Relaxed crystal structures

BaCaAlTaO6 (F-43m), relaxed in r2SCAN:
{"group": "F-43m", "cell": {"a": 7.833}, "sites": [["Ca", "4c", 0.25, 0.25, 0.25], ["Ba", "4d", 0.75, 0.75, 0.75], ["Al", "4a", 0, 0, 0], ["Ta", "4b", 0.5, 0.5, 0.5], ["O", "24f", 0.2462, 0, 0]]}

CaPbAlTaO6 (R3), relaxed in r2SCAN:
{"group": "R3", "cell": {"a": 5.486, "c": 13.398}, "sites": [["Al", "3a", 0, 0, 0], ["Ta", "3a", 0, 0, 0.5004], ["Ca", "3a", 0, 0, 0.2481], ["Pb", "3a", 0, 0, 0.7501], ["O", "9b", 0.5555, 0.0057, 0.2521], ["O", "9b", 0.4627, 0.9935, 0.7495]]}

CaHgO2 (R-3m), relaxed in HSEsol:
{"group": "R-3m", "cell": {"a": 3.549, "c": 18.515}, "sites": [["Hg", "3a", 0, 0, 0], ["Ca", "3b", 0, 0, 0.5], ["O", "6c", 0, 0, 0.1048]]}

CaZnO2 (R-3m), relaxed in HSEsol:
{"group": "R-3m", "cell": {"a": 3.525, "c": 17.398}, "sites": [["Zn", "3a", 0, 0, 0], ["Ca", "3b", 0, 0, 0.5], ["O", "6c", 0, 0, 0.0995]]}

CaAs2O6 (P-31m), relaxed in HSEsol:
{"group": "P-31m", "cell": {"a": 4.795, "c": 5.061}, "sites": [["Ca", "1a", 0, 0, 0], ["As", "2d", "1/3", "2/3", 0.5], ["O", "6k", 0.3767, 0, 0.2993]]}
